Relaxed structures from a DFT study of O on C's site at the antiphase boundary on (110) in SiC (F-43m)

They can include metastable forms and reference structures, such as a clean host or a free molecule. Learned potentials proposed many of the starting structures, and made any amorphous part.

A guest at one site (C175OSi176), relaxed in r2SCAN:
352
Lattice="6.1609 -8.7129 0 6.1609 8.7129 0 0 0 34.0665" pbc="T T T"
Si 4.54 -6.349 0.671
O 5.976 -5.112 0.677
Si 1.54 -1.975 0.672
Si 4.612 -1.967 0.672
Si 7.703 -1.971 0.672
Si 10.777 -1.977 0.672
C 3.079 -0.888 0.679
C 6.161 -0.884 0.679
C 9.241 -0.883 0.679
Si 1.821 2.184 0.671
Si 4.636 2.368 0.672
Si 7.699 2.382 0.672
C 3.107 3.488 0.679
C 6.166 3.475 0.679
C 9.236 3.488 0.679
C 6.159 7.834 0.679
Si 6.159 -8.506 2.227
Si 3.066 -4.138 2.225
Si 9.244 -4.145 2.223
C 4.609 -3.055 2.204
C 7.688 -3.079 2.189
Si 3.098 0.201 2.222
Si 6.166 0.21 2.228
Si 9.24 0.216 2.213
C 1.541 1.278 2.231
C 4.63 1.294 2.212
C 7.704 1.299 2.206
C 10.797 1.319 2.194
Si 6.157 4.566 2.227
C 4.617 5.653 2.206
C 7.693 5.657 2.208
Si 6.136 -4.085 2.288
Si 4.617 -6.327 3.741
Si 7.701 -6.33 3.744
C 6.158 -5.242 3.746
Si 1.536 -1.971 3.742
Si 4.622 -1.969 3.75
Si 7.694 -1.976 3.739
Si 10.783 -1.974 3.739
Si 4.625 2.383 3.742
Si 7.697 2.386 3.741
C 3.082 -0.888 3.78
C 6.162 -0.885 3.774
C 9.241 -0.884 3.765
C 3.078 3.471 3.771
C 6.16 3.474 3.775
C 9.24 3.475 3.773
C 6.158 7.831 3.773
C 7.703 -3.064 5.249
C 10.779 1.295 5.247
Si 6.16 -8.497 5.322
Si 3.077 -4.143 5.331
Si 6.161 -4.138 5.319
Si 9.243 -4.145 5.329
C 4.62 -3.066 5.253
Si 3.08 0.214 5.331
Si 6.16 0.214 5.326
Si 9.238 0.213 5.326
C 1.539 1.296 5.251
C 4.619 1.293 5.253
C 7.7 1.294 5.252
Si 6.16 4.571 5.326
C 4.619 5.651 5.251
C 7.7 5.652 5.253
Si 4.618 -6.339 6.776
Si 7.702 -6.34 6.779
Si 1.539 -1.981 6.778
Si 4.618 -1.982 6.779
Si 7.702 -1.982 6.777
Si 10.781 -1.982 6.777
Si 4.619 2.374 6.779
Si 7.7 2.374 6.778
C 6.161 -5.249 6.9
C 3.079 -0.886 6.907
C 6.16 -0.889 6.906
C 9.241 -0.887 6.904
C 3.08 3.469 6.907
C 6.16 3.468 6.907
C 9.24 3.469 6.907
C 6.159 7.826 6.905
C 6.16 -4.558 8.388
C 3.08 -0.202 8.395
C 6.16 -0.203 8.393
C 9.24 -0.202 8.392
C 3.08 4.155 8.394
C 6.16 4.154 8.394
C 9.24 4.155 8.393
C 6.16 8.51 8.393
Si 4.62 -3.465 8.523
Si 7.7 -3.465 8.522
Si 1.539 0.892 8.524
Si 4.62 0.892 8.525
Si 7.7 0.892 8.524
Si 10.782 0.892 8.523
Si 4.62 5.249 8.524
Si 7.7 5.249 8.524
Si 6.16 -5.659 9.971
C 4.62 -2.384 10.048
C 7.7 -2.384 10.047
Si 3.08 -1.303 9.975
Si 6.16 -1.303 9.974
Si 9.24 -1.302 9.974
C 1.539 1.973 10.048
C 4.62 1.973 10.049
C 7.7 1.973 10.048
C 10.781 1.973 10.047
Si 3.08 3.054 9.975
Si 6.16 3.054 9.974
Si 9.24 3.054 9.974
C 4.62 6.329 10.049
C 7.7 6.329 10.049
Si 6.16 7.41 9.974
C 6.16 -4.563 11.525
C 3.08 -0.206 11.527
C 6.16 -0.206 11.526
C 9.24 -0.206 11.526
C 3.08 4.151 11.527
C 6.16 4.151 11.527
C 9.24 4.15 11.526
C 6.16 8.507 11.526
Si 4.62 -3.475 11.562
Si 7.7 -3.475 11.562
Si 1.539 0.881 11.562
Si 4.62 0.881 11.563
Si 7.7 0.881 11.562
Si 10.781 0.881 11.561
Si 4.62 5.238 11.562
Si 7.7 5.238 11.563
Si 6.16 -5.655 13.079
C 4.62 -2.387 13.096
C 7.7 -2.387 13.095
Si 3.079 -1.299 13.079
Si 6.16 -1.299 13.079
Si 9.24 -1.299 13.079
C 1.539 1.97 13.096
C 4.62 1.97 13.096
C 7.7 1.97 13.096
C 10.781 1.97 13.095
Si 3.08 3.058 13.079
Si 6.16 3.058 13.079
Si 9.24 3.058 13.079
C 4.62 6.326 13.096
C 7.7 6.326 13.096
Si 6.16 7.414 13.079
C 6.16 -4.564 14.623
Si 4.62 -3.474 14.63
Si 7.7 -3.474 14.63
C 3.079 -0.207 14.624
C 6.16 -0.208 14.623
C 9.24 -0.207 14.623
Si 1.539 0.882 14.63
Si 4.62 0.882 14.63
Si 7.7 0.882 14.63
Si 10.781 0.882 14.63
C 3.08 4.149 14.623
C 6.16 4.149 14.624
C 9.24 4.149 14.623
Si 4.62 5.239 14.63
Si 7.7 5.239 14.63
C 6.16 8.506 14.623
Si 6.16 -5.654 16.168
C 4.62 -2.386 16.168
C 7.7 -2.386 16.168
Si 3.079 -1.297 16.168
Si 6.16 -1.297 16.168
Si 9.24 -1.297 16.168
C 1.539 1.97 16.168
C 4.62 1.97 16.168
C 7.7 1.97 16.168
C 10.781 1.97 16.168
Si 3.079 3.059 16.168
Si 6.16 3.059 16.168
Si 9.24 3.059 16.168
C 4.62 6.327 16.168
C 7.7 6.327 16.168
Si 6.16 7.416 16.168
C 6.16 -4.564 17.712
Si 4.62 -3.474 17.706
Si 7.7 -3.474 17.706
C 3.079 -0.207 17.712
C 6.16 -0.207 17.712
C 9.24 -0.207 17.712
Si 1.539 0.882 17.706
Si 4.62 0.882 17.706
Si 7.7 0.882 17.706
Si 10.781 0.882 17.706
C 3.079 4.149 17.712
C 6.16 4.149 17.712
C 9.24 4.149 17.712
Si 4.62 5.239 17.706
Si 7.7 5.239 17.706
C 6.16 8.506 17.712
C 4.62 -2.386 19.24
C 7.7 -2.386 19.24
C 1.539 1.97 19.24
C 4.62 1.97 19.24
C 7.7 1.97 19.24
C 10.781 1.97 19.24
C 4.62 6.327 19.24
C 7.7 6.327 19.24
Si 6.16 -5.655 19.257
Si 3.079 -1.298 19.257
Si 6.16 -1.298 19.257
Si 9.24 -1.298 19.257
Si 3.079 3.058 19.257
Si 6.16 3.058 19.257
Si 9.24 3.058 19.257
Si 6.16 7.415 19.257
C 6.16 -4.562 20.81
Si 4.62 -3.475 20.774
Si 7.7 -3.475 20.774
C 3.079 -0.205 20.81
C 6.16 -0.205 20.81
C 9.24 -0.205 20.81
Si 1.539 0.882 20.774
Si 4.62 0.882 20.774
Si 7.7 0.882 20.774
Si 10.781 0.882 20.774
C 3.079 4.151 20.81
C 6.16 4.151 20.809
C 9.24 4.151 20.81
Si 4.62 5.238 20.774
Si 7.7 5.238 20.774
C 6.16 8.508 20.81
C 4.62 -2.383 22.288
C 7.7 -2.383 22.288
C 1.539 1.973 22.288
C 4.62 1.973 22.287
C 7.7 1.973 22.288
C 10.781 1.973 22.288
C 4.62 6.33 22.288
C 7.7 6.33 22.287
Si 6.16 -5.658 22.363
Si 3.079 -1.301 22.362
Si 6.16 -1.301 22.362
Si 9.24 -1.301 22.363
Si 3.079 3.055 22.362
Si 6.16 3.055 22.362
Si 9.24 3.055 22.362
Si 6.16 7.412 22.362
Si 4.619 -3.464 23.813
Si 7.7 -3.464 23.813
Si 1.539 0.893 23.813
Si 4.619 0.892 23.812
Si 7.7 0.892 23.813
Si 10.781 0.893 23.813
Si 4.62 5.249 23.813
Si 7.7 5.249 23.812
C 6.16 -4.558 23.944
C 3.079 -0.201 23.943
C 6.16 -0.201 23.943
C 9.24 -0.201 23.944
C 3.08 4.155 23.943
C 6.16 4.155 23.943
C 9.24 4.155 23.943
C 6.16 8.512 23.943
C 6.16 -5.245 25.432
C 3.079 -0.888 25.429
C 6.16 -0.889 25.43
C 9.24 -0.888 25.431
C 3.079 3.468 25.43
C 6.16 3.468 25.429
C 9.24 3.468 25.43
C 6.16 7.825 25.43
Si 4.62 -6.338 25.561
Si 7.7 -6.338 25.56
Si 1.539 -1.982 25.559
Si 4.62 -1.982 25.559
Si 7.7 -1.982 25.56
Si 10.781 -1.982 25.56
Si 4.62 2.375 25.559
Si 7.7 2.374 25.559
Si 6.16 -8.501 27.01
Si 3.079 -4.144 27.01
Si 6.16 -4.145 27.013
Si 9.241 -4.144 27.011
Si 3.079 0.212 27.01
Si 6.16 0.211 27.009
Si 9.24 0.212 27.012
Si 6.16 4.568 27.009
C 4.62 -3.063 27.085
C 7.7 -3.063 27.087
C 1.539 1.294 27.085
C 4.62 1.293 27.084
C 7.7 1.293 27.085
C 10.781 1.294 27.087
C 4.62 5.651 27.085
C 7.7 5.65 27.084
Si 4.618 -6.327 28.599
Si 7.702 -6.328 28.597
C 6.16 -5.242 28.571
Si 1.539 -1.97 28.597
Si 4.619 -1.971 28.596
Si 7.701 -1.971 28.598
Si 10.78 -1.971 28.598
C 3.079 -0.884 28.562
C 6.16 -0.885 28.563
C 9.24 -0.884 28.565
Si 4.619 2.384 28.596
Si 7.7 2.385 28.597
C 3.08 3.472 28.563
C 6.16 3.472 28.562
C 9.24 3.472 28.563
C 6.159 7.83 28.565
Si 6.16 -8.501 30.119
Si 3.077 -4.146 30.111
Si 6.161 -4.141 30.122
Si 9.243 -4.149 30.113
C 4.62 -3.063 30.131
C 7.703 -3.062 30.135
Si 3.081 0.21 30.111
Si 6.16 0.21 30.115
Si 9.238 0.208 30.116
C 1.539 1.298 30.131
C 4.619 1.296 30.13
C 7.7 1.297 30.132
C 10.779 1.298 30.136
Si 6.16 4.567 30.115
C 4.619 5.653 30.132
C 7.7 5.654 30.131
Si 4.617 -6.329 31.662
Si 7.701 -6.331 31.659
C 6.158 -5.242 31.685
Si 1.536 -1.972 31.663
Si 4.623 -1.971 31.655
Si 7.693 -1.977 31.665
Si 10.783 -1.975 31.665
C 3.083 -0.887 31.654
C 6.162 -0.884 31.659
C 9.241 -0.883 31.668
Si 4.625 2.382 31.662
Si 7.697 2.385 31.663
C 3.078 3.472 31.662
C 6.16 3.475 31.657
C 9.24 3.476 31.66
C 6.157 7.832 31.66
Si 6.136 -4.089 33.139
Si 6.159 -8.508 33.198
Si 3.066 -4.139 33.2
Si 9.244 -4.146 33.203
C 4.609 -3.055 33.205
C 7.688 -3.079 33.219
Si 3.098 0.199 33.204
Si 6.166 0.209 33.197
Si 9.24 0.214 33.212
C 1.542 1.277 33.176
C 4.63 1.294 33.196
C 7.704 1.299 33.202
C 10.796 1.318 33.213
Si 6.157 4.564 33.198
C 4.617 5.653 33.202
C 7.694 5.657 33.2

A guest at one site (C175OSi176), relaxed in r2SCAN:
352
Lattice="6.1609 -8.7129 0 6.1609 8.7129 0 0 0 34.0665" pbc="T T T"
O 6.161 -5.394 0.449
Si 4.565 -6.391 0.639
Si 7.758 -6.391 0.639
Si 1.545 -1.981 0.671
Si 4.619 -1.974 0.673
Si 7.704 -1.974 0.673
Si 10.777 -1.981 0.671
C 3.08 -0.885 0.676
C 6.161 -0.886 0.68
C 9.242 -0.885 0.676
Si 4.614 2.375 0.671
Si 7.708 2.375 0.671
C 3.052 3.475 0.675
C 6.161 3.472 0.677
C 9.271 3.475 0.675
C 6.161 7.826 0.675
Si 6.161 -8.506 2.223
Si 3.078 -4.144 2.223
Si 9.244 -4.144 2.223
C 4.594 -3.035 2.213
C 7.728 -3.035 2.213
Si 3.081 0.219 2.215
Si 6.161 0.217 2.229
Si 9.241 0.219 2.215
C 1.52 1.32 2.19
C 4.618 1.302 2.205
C 7.704 1.302 2.205
C 10.802 1.32 2.19
Si 6.161 4.566 2.227
C 4.621 5.652 2.205
C 7.702 5.652 2.205
Si 6.161 -3.926 2.539
Si 4.622 -6.323 3.744
Si 7.699 -6.323 3.744
Si 1.539 -1.967 3.74
Si 10.783 -1.967 3.74
Si 4.622 2.389 3.743
Si 7.7 2.389 3.743
C 6.161 -5.246 3.814
Si 4.621 -1.95 3.761
Si 7.701 -1.95 3.761
C 3.071 -0.864 3.776
C 6.161 -0.864 3.779
C 9.251 -0.864 3.776
C 3.076 3.478 3.773
C 6.161 3.476 3.775
C 9.246 3.478 3.773
C 6.161 7.836 3.77
Si 6.161 -8.491 5.324
Si 3.079 -4.135 5.336
Si 9.243 -4.135 5.336
C 4.613 -3.05 5.264
C 7.709 -3.05 5.264
Si 3.077 0.227 5.336
Si 6.161 0.229 5.332
Si 9.245 0.227 5.336
C 1.538 1.304 5.254
C 4.618 1.304 5.256
C 7.704 1.304 5.256
C 10.783 1.304 5.254
Si 6.161 4.576 5.327
C 4.621 5.657 5.251
C 7.701 5.657 5.251
Si 6.161 -4.119 5.352
Si 4.621 -6.329 6.783
Si 7.7 -6.329 6.783
Si 1.541 -1.975 6.779
Si 4.617 -1.971 6.789
Si 7.704 -1.972 6.789
Si 10.781 -1.975 6.779
Si 4.619 2.382 6.782
Si 7.702 2.382 6.782
C 6.161 -5.236 6.927
C 3.079 -0.877 6.912
C 6.161 -0.879 6.91
C 9.243 -0.877 6.912
C 3.08 3.476 6.91
C 6.161 3.475 6.908
C 9.242 3.476 6.91
C 6.161 7.831 6.906
C 6.161 -4.551 8.409
C 3.079 -0.194 8.399
C 6.161 -0.195 8.399
C 9.242 -0.194 8.399
C 3.079 4.162 8.397
C 6.161 4.161 8.396
C 9.242 4.162 8.397
C 6.161 8.516 8.394
Si 4.622 -3.457 8.532
Si 7.7 -3.457 8.532
Si 1.539 0.899 8.526
Si 4.621 0.899 8.528
Si 7.701 0.899 8.528
Si 10.783 0.899 8.526
Si 4.62 5.255 8.526
Si 7.701 5.255 8.526
Si 6.161 -5.653 9.981
Si 3.08 -1.297 9.979
Si 6.161 -1.297 9.978
Si 9.241 -1.297 9.979
Si 3.08 3.059 9.978
Si 6.161 3.06 9.976
Si 9.242 3.059 9.978
Si 6.161 7.415 9.975
C 4.62 -2.377 10.056
C 7.701 -2.377 10.056
C 1.539 1.978 10.052
C 4.62 1.979 10.052
C 7.701 1.979 10.052
C 10.782 1.978 10.052
C 4.62 6.334 10.051
C 7.701 6.334 10.051
C 6.161 -4.558 11.533
C 3.08 -0.201 11.53
C 6.161 -0.201 11.53
C 9.241 -0.201 11.53
C 3.08 4.155 11.53
C 6.161 4.155 11.529
C 9.241 4.155 11.53
C 6.161 8.511 11.528
Si 4.62 -3.471 11.567
Si 7.701 -3.471 11.567
Si 1.54 0.885 11.564
Si 4.62 0.886 11.565
Si 7.701 0.886 11.565
Si 10.781 0.885 11.564
Si 4.62 5.242 11.564
Si 7.701 5.242 11.564
Si 6.16 -5.652 13.083
C 4.62 -2.383 13.1
C 7.701 -2.383 13.1
Si 3.08 -1.296 13.081
Si 6.16 -1.295 13.081
Si 9.241 -1.296 13.081
C 1.54 1.973 13.098
C 4.62 1.973 13.098
C 7.701 1.973 13.098
C 10.781 1.973 13.098
Si 3.08 3.061 13.081
Si 6.16 3.061 13.08
Si 9.241 3.061 13.081
C 4.62 6.329 13.098
C 7.701 6.329 13.098
Si 6.16 7.417 13.08
C 6.16 -4.562 14.627
Si 4.62 -3.472 14.632
Si 7.701 -3.472 14.632
C 3.08 -0.205 14.625
C 6.16 -0.205 14.626
C 9.241 -0.205 14.625
Si 1.54 0.884 14.631
Si 4.62 0.884 14.631
Si 7.701 0.884 14.631
Si 10.781 0.884 14.631
C 3.08 4.151 14.625
C 6.16 4.151 14.625
C 9.241 4.151 14.625
Si 4.62 5.24 14.631
Si 7.701 5.24 14.631
C 6.16 8.507 14.625
Si 6.16 -5.653 16.168
C 4.62 -2.385 16.169
C 7.701 -2.385 16.169
Si 3.08 -1.297 16.168
Si 6.16 -1.297 16.168
Si 9.241 -1.297 16.168
C 1.54 1.971 16.169
C 4.62 1.971 16.169
C 7.701 1.971 16.169
C 10.781 1.971 16.169
Si 3.08 3.06 16.168
Si 6.16 3.06 16.168
Si 9.241 3.06 16.168
C 4.62 6.327 16.169
C 7.701 6.327 16.169
Si 6.16 7.416 16.167
C 6.161 -4.564 17.713
Si 4.62 -3.475 17.705
Si 7.701 -3.475 17.705
C 3.08 -0.208 17.713
C 6.161 -0.208 17.713
C 9.241 -0.208 17.713
Si 1.54 0.882 17.705
Si 4.62 0.882 17.705
Si 7.701 0.882 17.705
Si 10.781 0.882 17.705
C 3.08 4.149 17.713
C 6.161 4.149 17.712
C 9.241 4.149 17.713
Si 4.62 5.238 17.705
Si 7.701 5.238 17.705
C 6.161 8.505 17.712
C 4.62 -2.388 19.24
C 7.701 -2.388 19.24
C 1.54 1.969 19.239
C 4.62 1.969 19.24
C 7.701 1.969 19.24
C 10.781 1.969 19.239
C 4.62 6.325 19.239
C 7.701 6.325 19.239
Si 6.161 -5.656 19.255
Si 3.08 -1.3 19.255
Si 6.161 -1.3 19.255
Si 9.241 -1.3 19.255
Si 3.08 3.056 19.255
Si 6.161 3.056 19.255
Si 9.241 3.056 19.255
Si 6.161 7.413 19.255
C 6.161 -4.565 20.808
Si 4.62 -3.478 20.771
Si 7.701 -3.478 20.771
C 3.08 -0.208 20.808
C 6.161 -0.208 20.808
C 9.241 -0.208 20.808
Si 1.54 0.879 20.771
Si 4.62 0.879 20.771
Si 7.701 0.879 20.771
Si 10.781 0.879 20.771
C 3.08 4.148 20.808
C 6.161 4.148 20.808
C 9.241 4.148 20.808
Si 4.62 5.235 20.771
Si 7.701 5.235 20.771
C 6.161 8.505 20.808
C 4.621 -2.387 22.285
C 7.701 -2.387 22.285
C 1.54 1.969 22.285
C 4.621 1.969 22.286
C 7.701 1.969 22.286
C 10.781 1.969 22.285
C 4.621 6.326 22.285
C 7.701 6.326 22.285
Si 6.161 -5.662 22.358
Si 3.08 -1.306 22.359
Si 6.161 -1.306 22.359
Si 9.241 -1.306 22.359
Si 3.08 3.051 22.359
Si 6.161 3.051 22.359
Si 9.241 3.051 22.359
Si 6.161 7.407 22.358
Si 4.621 -3.47 23.808
Si 7.701 -3.47 23.808
Si 1.54 0.886 23.808
Si 4.62 0.887 23.809
Si 7.701 0.887 23.809
Si 10.781 0.886 23.808
Si 4.62 5.243 23.808
Si 7.701 5.243 23.808
C 6.161 -4.564 23.938
C 3.08 -0.207 23.94
C 6.161 -0.207 23.94
C 9.241 -0.207 23.94
C 3.08 4.149 23.94
C 6.161 4.15 23.94
C 9.241 4.149 23.94
C 6.161 8.506 23.939
C 6.161 -5.252 25.423
C 3.081 -0.896 25.425
C 6.161 -0.895 25.426
C 9.241 -0.896 25.425
C 3.08 3.461 25.425
C 6.161 3.461 25.425
C 9.242 3.461 25.425
C 6.161 7.817 25.424
Si 4.621 -6.346 25.553
Si 7.701 -6.346 25.553
Si 1.54 -1.99 25.554
Si 4.621 -1.99 25.555
Si 7.701 -1.99 25.555
Si 10.782 -1.99 25.554
Si 4.621 2.367 25.555
Si 7.701 2.367 25.555
Si 6.161 -8.511 27.003
Si 3.081 -4.153 27.005
Si 6.161 -4.154 27.001
Si 9.241 -4.153 27.005
Si 3.081 0.203 27.004
Si 6.161 0.203 27.005
Si 9.241 0.203 27.004
Si 6.161 4.559 27.004
C 4.622 -3.072 27.08
C 7.701 -3.072 27.08
C 1.54 1.283 27.077
C 4.621 1.285 27.08
C 7.701 1.285 27.08
C 10.782 1.283 27.077
C 4.621 5.641 27.079
C 7.701 5.641 27.079
Si 4.619 -6.339 28.588
Si 7.704 -6.339 28.588
C 6.161 -5.254 28.553
Si 1.541 -1.981 28.591
Si 4.621 -1.981 28.591
Si 7.702 -1.981 28.591
Si 10.781 -1.981 28.591
C 3.082 -0.895 28.557
C 6.161 -0.894 28.559
C 9.241 -0.895 28.557
Si 4.621 2.375 28.592
Si 7.701 2.375 28.592
C 3.081 3.462 28.557
C 6.161 3.463 28.558
C 9.242 3.462 28.557
C 6.161 7.818 28.556
Si 6.161 -8.517 30.108
Si 3.08 -4.158 30.106
Si 6.161 -4.156 30.097
Si 9.243 -4.158 30.106
C 4.621 -3.072 30.126
C 7.701 -3.072 30.126
Si 3.085 0.194 30.107
Si 6.161 0.2 30.112
Si 9.237 0.194 30.107
C 1.543 1.281 30.121
C 4.621 1.287 30.127
C 7.701 1.287 30.127
C 10.779 1.281 30.121
Si 6.161 4.556 30.109
C 4.62 5.643 30.125
C 7.702 5.643 30.125
Si 4.617 -6.345 31.645
Si 7.705 -6.345 31.645
C 6.161 -5.26 31.638
Si 1.541 -1.986 31.659
Si 4.633 -1.989 31.66
Si 7.69 -1.989 31.66
Si 10.781 -1.986 31.659
C 3.087 -0.9 31.657
C 6.161 -0.891 31.659
C 9.236 -0.9 31.657
Si 4.624 2.376 31.659
Si 7.698 2.376 31.659
C 3.079 3.465 31.654
C 6.161 3.467 31.654
C 9.243 3.465 31.654
C 6.161 7.815 31.65
Si 6.161 -4.14 33.113
Si 6.161 -8.526 33.187
Si 3.079 -4.154 33.198
Si 9.244 -4.154 33.198
C 4.635 -3.089 33.215
C 7.688 -3.089 33.215
Si 3.089 0.195 33.198
Si 6.161 0.204 33.199
Si 9.233 0.195 33.198
C 1.539 1.28 33.182
C 4.62 1.292 33.198
C 7.702 1.292 33.198
C 10.784 1.28 33.182
Si 6.161 4.557 33.196
C 4.619 5.645 33.2
C 7.704 5.645 33.2
